Relaxed structures from a DFT study of interstitial C near the interface of SiO2 on the polar faces of 4H-SiC

They can include metastable forms and reference structures, such as a clean host or a free molecule. Learned potentials proposed many of the starting structures, and made any amorphous part.

A periodic cell (C183H16O126Si240, charge -2), relaxed in HSE06:
565
Lattice="10.6704 11.089 0 -11.524 11.089 0 -0.8096 0.6209 25.9901" pbc="T T T"
C 4.057 4.631 0.508
C 3.627 15.715 0.506
C 3.16 7.624 0.632
C 2.735 18.71 0.631
C 0.965 5.298 0.732
C -4.949 6.859 0.709
C 6.15 6.863 0.711
C -2.831 9.03 0.71
C 8.271 9.03 0.719
C -3.564 12.134 0.742
C 7.53 12.136 0.745
C -6.591 12.719 0.654
C 4.509 12.713 0.654
C 0.538 16.387 0.734
C 1.882 2.381 0.77
C -1.09 3.051 0.801
C -1.917 6.066 0.815
C 0.177 8.29 0.814
C -5.798 9.815 0.792
C 5.3 9.815 0.793
C -8.784 10.561 0.77
C 2.313 10.561 0.773
C -0.678 11.201 0.783
C 10.419 11.202 0.781
C 1.456 13.468 0.774
C -1.514 14.141 0.805
C -4.494 14.98 0.787
C 6.6 14.978 0.79
C -2.342 17.158 0.812
C -0.248 19.379 0.814
Si 2.747 5.851 1.178
Si -7.9 13.985 1.241
Si 3.199 13.981 1.243
Si 2.321 16.937 1.179
Si -6.228 8.084 1.34
Si 4.869 8.086 1.341
Si -4.069 10.326 1.283
Si 7.028 10.327 1.284
Si -5.792 16.218 1.302
Si 5.302 16.215 1.303
Si 0.602 3.579 1.397
Si -2.366 4.32 1.403
Si -0.231 6.584 1.446
Si -3.25 7.32 1.357
Si 1.889 8.819 1.355
Si -1.122 9.499 1.39
Si -7.067 11.043 1.372
Si 4.03 11.042 1.377
Si -10.069 11.751 1.393
Si 1.028 11.751 1.398
Si -4.93 13.265 1.36
Si 6.165 13.264 1.367
Si 0.177 14.668 1.401
Si -2.79 15.411 1.401
Si -0.656 17.674 1.447
Si -3.674 18.41 1.361
Si 1.465 19.907 1.353
Si -1.545 20.589 1.392
Si -1.895 12.454 1.512
Si 9.201 12.454 1.511
C 2.748 5.847 3.126
C 2.322 16.933 3.128
C -3.225 7.321 3.237
C -6.223 8.074 3.22
C 4.873 8.076 3.221
C 1.902 8.809 3.238
C -4.065 10.316 3.196
C 7.03 10.317 3.198
C -7.065 11.04 3.245
C -4.931 13.245 3.24
C 6.163 13.244 3.247
C -7.906 13.991 3.163
C 3.193 13.989 3.168
C -5.799 16.205 3.197
C 5.296 16.202 3.2
C -3.651 18.412 3.238
C 1.477 19.897 3.236
C 0.615 3.612 3.269
C -2.366 4.36 3.271
C -0.225 6.575 3.295
C -1.101 9.524 3.266
C 4.032 11.04 3.251
C -10.059 11.761 3.267
C 1.04 11.761 3.272
C -1.923 12.481 3.341
C 9.171 12.481 3.341
C 0.191 14.701 3.273
C -2.79 15.452 3.268
C -0.649 17.664 3.295
C -1.527 20.614 3.267
Si 2.338 4.13 3.824
Si 4.445 6.346 3.828
Si -4.51 8.575 3.841
Si 6.588 8.577 3.841
Si -6.217 14.481 3.845
Si 1.914 15.218 3.832
Si 4.018 17.433 3.832
Si 0.207 1.9 3.928
Si -0.657 4.848 3.9
Si -3.666 5.598 3.863
Si 1.494 7.076 3.857
Si -1.52 7.807 3.896
Si -7.492 9.31 3.871
Si 3.603 9.312 3.874
Si 0.615 10.03 3.89
Si -2.374 10.755 3.907
Si 8.722 10.755 3.908
Si -5.355 11.523 3.865
Si 5.741 11.523 3.873
Si -8.341 12.272 3.86
Si 2.756 12.273 3.869
Si -0.218 12.989 3.933
Si -3.226 13.728 3.895
Si 7.867 13.727 3.901
Si 4.879 14.48 3.855
Si -1.079 15.938 3.9
Si -4.089 16.689 3.86
Si 1.07 18.163 3.858
Si -1.944 18.897 3.896
Si 0.19 21.118 3.887
C 2.34 4.136 5.728
C -3.66 5.603 5.749
C 4.452 6.352 5.726
C 1.492 7.082 5.747
C -4.509 8.573 5.734
C 6.588 8.574 5.735
C -5.353 11.515 5.749
C -6.212 14.48 5.738
C 4.883 14.477 5.75
C 1.918 15.222 5.738
C -4.082 16.693 5.744
C 4.025 17.438 5.73
C 1.069 18.168 5.747
C 0.198 1.906 5.794
C -0.659 4.857 5.773
C -1.515 7.815 5.772
C -7.489 9.311 5.757
C 3.606 9.313 5.762
C 0.621 10.038 5.778
C -2.373 10.763 5.78
C 8.722 10.763 5.781
C 5.741 11.515 5.759
C -8.341 12.272 5.754
C 2.757 12.272 5.767
C -0.225 12.996 5.8
C -3.225 13.731 5.768
C 7.867 13.729 5.775
C -1.079 15.946 5.771
C -1.939 18.903 5.771
C 0.195 21.125 5.773
Si 0.637 3.638 6.383
Si -2.375 4.369 6.383
Si 2.761 5.853 6.384
Si -0.218 6.587 6.375
Si -3.236 7.335 6.369
Si -6.214 8.072 6.378
Si 4.884 8.076 6.375
Si -9.187 8.803 6.394
Si 1.907 8.807 6.395
Si -1.088 9.54 6.404
Si -4.082 10.286 6.397
Si 7.014 10.287 6.403
Si -7.06 11.035 6.388
Si 4.036 11.036 6.4
Si -10.043 11.766 6.403
Si 1.055 11.767 6.413
Si -1.944 12.494 6.39
Si 9.15 12.493 6.392
Si -4.935 13.237 6.373
Si 6.157 13.237 6.391
Si -7.913 13.993 6.381
Si 3.186 13.993 6.404
Si 0.216 14.728 6.393
Si -2.793 15.46 6.376
Si -5.794 16.21 6.36
Si 5.298 16.207 6.374
Si 2.337 16.94 6.397
Si -0.639 17.674 6.378
Si -3.659 18.426 6.365
Si -1.513 20.629 6.402
C -5.375 5.122 8.248
C -0.211 6.594 8.245
C -3.236 7.344 8.236
C -4.935 13.234 8.244
C -2.786 15.461 8.244
C -5.795 16.216 8.236
C -0.632 17.682 8.243
C -3.66 18.436 8.232
C 0.643 3.642 8.254
C -2.371 4.369 8.253
C 2.759 5.856 8.274
C -6.21 8.072 8.264
C 4.888 8.078 8.263
C -9.186 8.806 8.273
C 1.908 8.811 8.279
C -1.084 9.548 8.281
C -4.079 10.293 8.277
C 7.014 10.294 8.286
C -7.059 11.037 8.272
C 4.035 11.034 8.29
C -10.045 11.774 8.28
C 1.055 11.773 8.296
C -1.943 12.495 8.255
C 9.149 12.494 8.256
C 6.154 13.229 8.266
C -7.912 13.994 8.268
C 3.189 13.991 8.298
C 0.223 14.733 8.264
C 2.335 16.941 8.286
C -1.512 20.638 8.275
Si -1.936 6.126 8.829
Si -4.523 14.965 8.831
Si -2.353 17.221 8.829
Si -1.06 3.12 8.855
Si 1.053 5.359 8.912
Si -4.934 6.836 8.902
Si -7.907 7.572 8.936
Si 3.191 7.58 8.917
Si 0.199 8.313 8.904
Si -2.8 9.057 8.903
Si -5.785 9.793 8.915
Si 5.311 9.798 8.928
Si -8.764 10.534 8.905
Si 2.334 10.538 8.923
Si -11.76 11.28 8.907
Si -0.662 11.281 8.913
Si -3.646 12.022 8.911
Si 7.448 12.022 8.924
Si -6.635 12.765 8.915
Si -9.613 13.504 8.918
Si 1.486 13.507 8.94
Si -1.477 14.21 8.856
Si 6.557 14.964 8.86
Si -7.487 15.714 8.911
Si 0.633 16.452 8.939
Si -5.355 17.935 8.889
Si -0.226 19.401 8.902
Si -3.224 20.149 8.905
Si 4.457 12.756 8.954
Si 3.608 15.717 8.955
C -1.046 3.11 10.71
C -1.932 6.133 10.669
C -1.463 14.2 10.71
C -4.527 14.963 10.675
C 6.544 14.959 10.704
C -2.349 17.233 10.664
C 1.055 5.357 10.815
C -4.925 6.834 10.782
C -7.902 7.575 10.829
C 3.196 7.584 10.817
C 0.196 8.308 10.787
C -2.798 9.059 10.788
C -5.783 9.797 10.801
C 5.312 9.799 10.826
C -8.766 10.542 10.775
C 2.33 10.54 10.806
C -11.763 11.293 10.788
C -0.664 11.29 10.799
C -3.639 12.031 10.812
C 7.455 12.027 10.826
C -6.631 12.783 10.816
C -9.612 13.52 10.814
C 1.483 13.515 10.837
C -7.48 15.722 10.81
C 0.634 16.452 10.837
C -5.352 17.938 10.777
C -0.234 19.403 10.77
C -3.227 20.152 10.79
C 4.456 12.752 10.871
C 3.608 15.722 10.856
Si -2.375 4.369 11.104
Si -2.776 15.473 11.092
Si 2.767 5.86 11.449
Si -0.259 6.573 11.396
Si -3.219 7.309 11.39
Si -9.21 8.803 11.418
Si 1.898 8.815 11.417
Si -1.084 9.558 11.394
Si -4.076 10.296 11.424
Si 7.026 10.296 11.444
Si -7.063 11.046 11.407
Si -10.045 11.78 11.391
Si 1.048 11.785 11.416
Si -4.908 13.281 11.431
Si -5.743 16.202 11.382
Si -0.665 17.68 11.441
Si -3.629 18.404 11.387
Si -1.504 20.645 11.39
Si -1.506 1.44 11.46
Si 0.603 3.634 11.458
Si -5.342 5.123 11.485
Si -6.186 8.054 11.47
Si 4.907 8.075 11.464
Si 4.026 11.016 11.488
Si -1.932 12.536 11.456
Si 6.181 13.271 11.464
Si -7.916 14.014 11.478
Si 3.179 14.012 11.519
Si 0.184 14.738 11.479
Si 2.337 16.957 11.546
C -2.362 4.359 12.823
C -2.761 15.461 12.811
C -10.043 11.799 13.24
C -1.504 20.671 13.248
C -5.306 5.134 13.349
C -0.283 6.545 13.29
C -3.193 7.286 13.272
C -9.212 8.849 13.252
C 1.879 8.809 13.287
C -1.078 9.572 13.259
C -4.065 10.308 13.304
C 7.024 10.294 13.328
C -7.047 11.098 13.277
C 1.052 11.78 13.271
C -5.697 16.192 13.257
C -0.684 17.676 13.297
C -3.623 18.385 13.275
C -1.509 1.468 13.434
C 0.564 3.641 13.408
C 2.787 5.877 13.352
C -6.159 8.112 13.353
C 4.921 8.068 13.402
C 4.023 10.989 13.409
C -1.934 12.56 13.43
C -4.882 13.303 13.355
C 6.196 13.272 13.383
C -7.935 14.045 13.433
C 0.142 14.733 13.429
C 2.331 16.954 13.433
C 3.163 14.014 13.455
Si -0.913 4.807 13.846
Si -3.504 5.448 13.801
Si -1.507 7.824 13.831
Si -7.489 9.365 13.832
Si -10.457 10.06 13.835
Si -1.298 15.958 13.841
Si -3.869 16.555 13.781
Si -1.896 18.91 13.822
Si -2.746 2.898 13.874
Si 4.562 6.309 13.915
Si 1.419 7.085 13.884
Si -4.445 8.549 13.926
Si 0.618 10.06 13.88
Si -2.367 10.792 13.921
Si 8.74 10.784 13.926
Si -5.344 11.556 13.91
Si -8.354 12.271 13.914
Si -3.148 14.009 13.862
Si -6.165 14.522 13.935
Si 0.235 1.881 13.996
Si 2.249 4.21 14.022
Si 6.672 8.54 13.953
Si 3.557 9.225 14.027
Si 5.749 11.532 13.976
Si 2.742 12.256 13.964
Si -0.198 12.984 14.002
Si 4.928 14.544 13.964
Si 1.837 15.294 14.06
Si -6.781 6.576 14.322
Si 1.183 18.264 14.253
C -2.372 4.419 15.136
C -2.8 15.529 15.121
H 1.26 7.152 15.332
O -7.571 9.232 15.437
H 0.444 17.687 15.434
O 4.794 6.156 15.547
C -8.02 7.792 15.458
O -1.553 7.951 15.462
O -10.422 10.197 15.479
O 0.679 10.207 15.527
O -5.49 11.55 15.519
O -8.549 12.129 15.543
O -1.984 19.043 15.455
O 2.002 4.471 15.645
O -4.109 8.571 15.558
O 6.99 8.569 15.587
O 3.324 8.925 15.643
O -2.364 10.513 15.551
O 8.735 10.516 15.56
O 5.643 11.487 15.601
O 2.532 12.111 15.597
O 5.102 14.538 15.611
O -6.017 14.715 15.571
O 0.459 1.631 15.655
O -6.066 5.995 15.732
O -0.002 12.73 15.665
O 1.668 15.379 15.707
Si -2.622 8.998 16.1
Si -3.028 20.087 16.108
H -2.378 4.448 16.222
Si -9.946 11.583 16.179
Si 1.111 11.624 16.22
H -2.828 15.567 16.206
Si -6.341 15.99 16.506
Si 4.811 15.772 16.611
H -0.667 1.69 17.071
Si 2.398 5.112 17.081
O 2.425 6.725 17.074
Si 3.073 8.213 17.089
Si -5.376 11.731 17.099
H -1.128 12.79 17.101
Si 5.8 11.793 17.163
Si 1.968 15.832 17.229
O -4.11 12.708 17.336
O 7.055 12.791 17.343
Si 2.451 18.839 17.256
O -7.644 15.651 17.401
O 3.5 15.377 17.495
O 1.843 17.376 17.64
O -2.369 8.91 17.671
O -6.674 12.492 17.718
O -5.253 16.319 17.651
O -2.766 19.993 17.68
O -4.784 4.974 17.783
O 4.531 8.126 17.767
O -5.199 10.259 17.758
O -9.792 11.353 17.769
O 1.246 11.46 17.826
O 4.496 12.542 17.79
O -1.04 1.498 17.943
O 6.025 10.358 17.908
O -1.529 12.547 17.946
O -6.762 8.018 17.965
O -9.208 8.821 18.037
O 2.082 9.056 18.053
O 1.506 4.565 18.318
O 1.052 15.058 18.317
Si -2.95 13.15 18.358
Si 8.22 13.186 18.386
O -2.847 14.778 18.436
O -2.341 3.715 18.544
Si -5.627 8.936 18.605
Si 5.58 8.977 18.633
O -2.178 6.428 18.725
O -2.556 17.491 18.69
Si -2.756 7.939 18.897
O -4.366 7.973 18.947
Si -9.629 10.137 18.86
Si 1.494 10.276 18.935
Si -3.115 19.004 18.9
O -4.727 19.07 18.996
Si -6.993 13.237 19.116
Si -5.627 16.042 19.241
Si 4.189 13.159 19.258
O -8.544 13.663 19.256
O -6.042 14.493 19.394
Si 5.461 15.967 19.365
Si -2.807 16.061 19.425
Si -2.399 5.018 19.505
Si 1.884 3.68 19.634
O 2.625 13.407 19.556
O -0.375 21.086 19.634
O 0.077 9.987 19.654
O 5.044 14.44 19.669
O -3.37 12.498 19.779
O 7.785 12.483 19.78
Si 1.442 14.467 19.768
H -6.658 16.942 19.752
H 4.423 16.904 19.782
O 4.868 9.347 20.029
O -6.126 9.505 20.03
O -8.553 10.46 20.062
O -4.267 16.212 20.111
O 0.538 2.969 20.184
O -3.848 5.129 20.213
O -2.097 8.579 20.22
O 2.55 10.552 20.164
O -2.47 19.613 20.24
O 4.697 12.019 20.269
O -6.624 12.177 20.267
O 0.102 13.794 20.383
O -1.676 15.789 20.544
Si -7.043 10.667 20.635
O -1.287 4.817 20.658
Si 4.102 10.592 20.684
Si -1.032 9.65 20.781
Si -1.43 20.719 20.787
O 2.434 4.625 20.866
O 1.922 15.589 20.877
Si -0.503 3.55 21.29
O -1.864 10.938 21.302
O 9.243 10.901 21.325
Si -2.898 12.189 21.278
Si 8.262 12.191 21.282
Si -0.974 14.558 21.334
O -1.534 2.4 21.736
O 1.054 6.657 21.764
O -2.093 13.503 21.795
O 0.628 17.703 21.759
O -0.268 8.965 22.039
O -0.641 20.043 22.036
Si 1.658 5.205 22.169
O -6.646 10.63 22.215
O 4.548 10.551 22.247
O -4.23 11.935 22.18
O 6.932 11.972 22.21
Si 1.185 16.235 22.172
O 0.428 4.167 22.49
O -0.084 15.252 22.521
Si 0.193 7.606 22.75
Si -0.211 18.673 22.743
Si -5.529 11.469 23.047
Si 5.624 11.475 23.055
O -1.124 6.766 23.22
O -1.544 17.857 23.216
O 2.539 5.463 23.505
O 2.088 16.483 23.499
O -6.325 12.622 23.827
O 4.76 12.607 23.794
O 1.147 7.917 24.029
O 0.746 18.972 24.023
O -2.275 4.455 24.127
O -2.709 15.552 24.137
O -7.374 14.782 24.247
O -1.361 2.026 24.343
O -6.049 6.001 24.31
O -7.161 8.204 24.286
O -4.42 8.234 24.307
O 3.925 8.186 24.287
O -8.744 10.112 24.347
O -4.968 10.622 24.295
O 6.172 10.662 24.33
O 3.756 14.775 24.259
O -6.453 17.088 24.321
O -4.856 19.34 24.303
O 2.368 10.12 24.351
O -2.409 10.396 24.358
O -0.01 11.247 24.357
O -11.106 11.26 24.351
O -8.905 12.676 24.387
O 2.191 12.681 24.389
O -1.756 13.131 24.358
O -2.811 21.457 24.366
Si -1.509 5.866 24.493
Si -1.935 16.961 24.493
Si 3.248 16.236 24.607
Si -7.84 16.252 24.613
Si -5.789 7.514 24.834
Si 5.309 7.519 24.837
Si -8.663 8.559 24.771
Si 2.428 8.564 24.773
Si -3.798 9.673 24.847
Si -7.443 13.282 24.759
Si 3.664 13.272 24.754
Si 7.315 9.671 24.86
Si -9.608 11.326 24.921
Si 1.491 11.328 24.923
Si -1.473 11.633 24.914
Si 9.624 11.628 24.912
Si -2.316 3.12 25.072
Si -2.732 14.213 25.076
O -0.1 5.662 25.311
O -0.53 16.75 25.314
O -2.541 6.758 25.373
O -4.081 13.23 25.356
O 6.996 13.244 25.359
O -2.964 17.862 25.37
H 0.989 3.011 25.666
H -0.652 8.866 25.71
H -6.636 10.448 25.69
H 4.459 10.45 25.691
H 0.561 14.098 25.671
H -5.272 15.589 25.683
H 5.819 15.583 25.687
H -1.08 19.956 25.709
